Relaxed structures: Bi4Se3O4

Biaxial strain was applied to Bi4Se3O4 in the (010) plane. Positive strain is tensile. Indices refer to the conventional cell of the ordered crystal (Amm2). The atoms and the rest of the lattice relaxed, so that the only stress is the imposed one.

Bi4Se3O4 (Amm2), relaxed in HSE06:
{"group": "Amm2", "cell": {"a": 8.344, "b": 3.903, "c": 13.306}, "sites": [["Bi", "2a", 0, 0, 0.0027], ["Bi", "2b", 0.5, 0, 0.0186], ["Bi", "4c", 0.2316, 0, 0.6896], ["O", "2a", 0, 0, 0.5839], ["O", "2b", 0.5, 0, 0.6123], ["O", "4c", 0.24, 0, 0.0862], ["Se", "2a", 0, 0, 0.2971], ["Se", "4c", 0.355, 0, 0.3522]]}

Bi4Se3O4 (Amm2), -1.2% biaxial strain in the (010) plane, relaxed in HSE06:
{"group": "Amm2", "cell": {"a": 8.243, "b": 3.939, "c": 13.147}, "sites": [["Bi", "2a", 0, 0, 0.001], ["Bi", "2b", 0.5, 0, 0.0169], ["Bi", "4c", 0.2322, 0, 0.6894], ["O", "2a", 0, 0, 0.5823], ["O", "2b", 0.5, 0, 0.6121], ["O", "4c", 0.2399, 0, 0.0872], ["Se", "2a", 0, 0, 0.2978], ["Se", "4c", 0.3528, 0, 0.3538]]}

Bi4Se3O4 (Amm2), -1.2% biaxial strain in the (010) plane, relaxed in PBEsol:
{"group": "Amm2", "cell": {"a": 8.201, "b": 3.958, "c": 12.959}, "sites": [["Bi", "2a", 0, 0, 0.9974], ["Bi", "2b", 0.5, 0, 0.012], ["Bi", "4c", 0.2349, 0, 0.6889], ["O", "2a", 0, 0, 0.5823], ["O", "2b", 0.5, 0, 0.6123], ["O", "4c", 0.2411, 0, 0.0877], ["Se", "2a", 0, 0, 0.3039], ["Se", "4c", 0.3471, 0, 0.3548]]}

Bi4Se3O4 (Amm2), -1.2% biaxial strain in the (010) plane, relaxed in r2SCAN:
{"group": "Amm2", "cell": {"a": 8.28, "b": 3.962, "c": 13.109}, "sites": [["Bi", "2a", 0, 0, 0.9998], ["Bi", "2b", 0.5, 0, 0.0157], ["Bi", "4c", 0.2334, 0, 0.689], ["O", "2a", 0, 0, 0.5824], ["O", "2b", 0.5, 0, 0.6125], ["O", "4c", 0.2405, 0, 0.0872], ["Se", "2a", 0, 0, 0.3002], ["Se", "4c", 0.3514, 0, 0.3539]]}

Bi4Se3O4 (Amm2), -2.4% biaxial strain in the (010) plane, relaxed in HSE06:
{"group": "Amm2", "cell": {"a": 8.143, "b": 3.978, "c": 12.987}, "sites": [["Bi", "2a", 0, 0, 0.9994], ["Bi", "2b", 0.5, 0, 0.0153], ["Bi", "4c", 0.2329, 0, 0.6892], ["O", "2a", 0, 0, 0.5806], ["O", "2b", 0.5, 0, 0.6117], ["O", "4c", 0.2399, 0, 0.0882], ["Se", "2a", 0, 0, 0.2983], ["Se", "4c", 0.3505, 0, 0.3553]]}

Bi4Se3O4 (Amm2), -2.4% biaxial strain in the (010) plane, relaxed in PBEsol:
{"group": "Amm2", "cell": {"a": 8.101, "b": 4.001, "c": 12.802}, "sites": [["Bi", "2a", 0, 0, 0.9962], ["Bi", "2b", 0.5, 0, 0.0105], ["Bi", "4c", 0.2353, 0, 0.689], ["O", "2a", 0, 0, 0.5804], ["O", "2b", 0.5, 0, 0.6114], ["O", "4c", 0.241, 0, 0.0891], ["Se", "2a", 0, 0, 0.3039], ["Se", "4c", 0.3444, 0, 0.3561]]}

Bi4Se3O4 (Amm2), -2.4% biaxial strain in the (010) plane, relaxed in r2SCAN:
{"group": "Amm2", "cell": {"a": 8.179, "b": 4.002, "c": 12.95}, "sites": [["Bi", "2a", 0, 0, 0.9985], ["Bi", "2b", 0.5, 0, 0.0139], ["Bi", "4c", 0.2342, 0, 0.6888], ["O", "2a", 0, 0, 0.5808], ["O", "2b", 0.5, 0, 0.6119], ["O", "4c", 0.2405, 0, 0.0884], ["Se", "2a", 0, 0, 0.3009], ["Se", "4c", 0.3488, 0, 0.3552]]}

Bi4Se3O4 (Amm2), -3.6% biaxial strain in the (010) plane, relaxed in HSE06:
{"group": "Amm2", "cell": {"a": 8.043, "b": 4.019, "c": 12.828}, "sites": [["Bi", "2a", 0, 0, 0.998], ["Bi", "2b", 0.5, 0, 0.0137], ["Bi", "4c", 0.2334, 0, 0.6892], ["O", "2a", 0, 0, 0.5789], ["O", "2b", 0.5, 0, 0.6112], ["O", "4c", 0.2398, 0, 0.0894], ["Se", "2a", 0, 0, 0.2985], ["Se", "4c", 0.3482, 0, 0.3567]]}

Bi4Se3O4 (Amm2), -3.6% biaxial strain in the (010) plane, relaxed in PBEsol:
{"group": "Amm2", "cell": {"a": 8.002, "b": 4.045, "c": 12.644}, "sites": [["Bi", "2a", 0, 0, 0.9951], ["Bi", "2b", 0.5, 0, 0.009], ["Bi", "4c", 0.2357, 0, 0.6892], ["O", "2a", 0, 0, 0.5784], ["O", "2b", 0.5, 0, 0.6105], ["O", "4c", 0.2408, 0, 0.0906], ["Se", "2a", 0, 0, 0.3035], ["Se", "4c", 0.3419, 0, 0.3574]]}

Bi4Se3O4 (Amm2), -3.6% biaxial strain in the (010) plane, relaxed in r2SCAN:
{"group": "Amm2", "cell": {"a": 8.079, "b": 4.045, "c": 12.791}, "sites": [["Bi", "2a", 0, 0, 0.9973], ["Bi", "2b", 0.5, 0, 0.0121], ["Bi", "4c", 0.2348, 0, 0.6888], ["O", "2a", 0, 0, 0.5791], ["O", "2b", 0.5, 0, 0.6111], ["O", "4c", 0.2405, 0, 0.0897], ["Se", "2a", 0, 0, 0.3014], ["Se", "4c", 0.3461, 0, 0.3565]]}

Bi4Se3O4 (Amm2), -3.6% biaxial strain in the (010) plane, other dimensions held, relaxed in HSE06:
{"group": "Amm2", "cell": {"a": 8.043, "b": 3.904, "c": 12.828}, "sites": [["Bi", "2a", 0, 0, 0.9958], ["Bi", "2b", 0.5, 0, 0.0138], ["Bi", "4c", 0.2331, 0, 0.6897], ["O", "2a", 0, 0, 0.5801], ["O", "2b", 0.5, 0, 0.6134], ["O", "4c", 0.2398, 0, 0.0877], ["Se", "2a", 0, 0, 0.2993], ["Se", "4c", 0.3485, 0, 0.3568]]}

Bi4Se3O4 (Amm2), -3.6% biaxial strain in the (010) plane, other dimensions held, relaxed in PBEsol:
{"group": "Amm2", "cell": {"a": 8.002, "b": 3.917, "c": 12.644}, "sites": [["Bi", "2a", 0, 0, 0.9929], ["Bi", "2b", 0.5, 0, 0.0097], ["Bi", "4c", 0.235, 0, 0.6899], ["O", "2a", 0, 0, 0.5798], ["O", "2b", 0.5, 0, 0.6134], ["O", "4c", 0.2406, 0, 0.0885], ["Se", "2a", 0, 0, 0.303], ["Se", "4c", 0.3425, 0, 0.3577]]}

Bi4Se3O4 (Amm2), -3.6% biaxial strain in the (010) plane, other dimensions held, relaxed in r2SCAN:
{"group": "Amm2", "cell": {"a": 8.079, "b": 3.925, "c": 12.791}, "sites": [["Bi", "2a", 0, 0, 0.9951], ["Bi", "2b", 0.5, 0, 0.0124], ["Bi", "4c", 0.2343, 0, 0.6894], ["O", "2a", 0, 0, 0.5804], ["O", "2b", 0.5, 0, 0.6136], ["O", "4c", 0.2403, 0, 0.0878], ["Se", "2a", 0, 0, 0.3015], ["Se", "4c", 0.3467, 0, 0.3566]]}
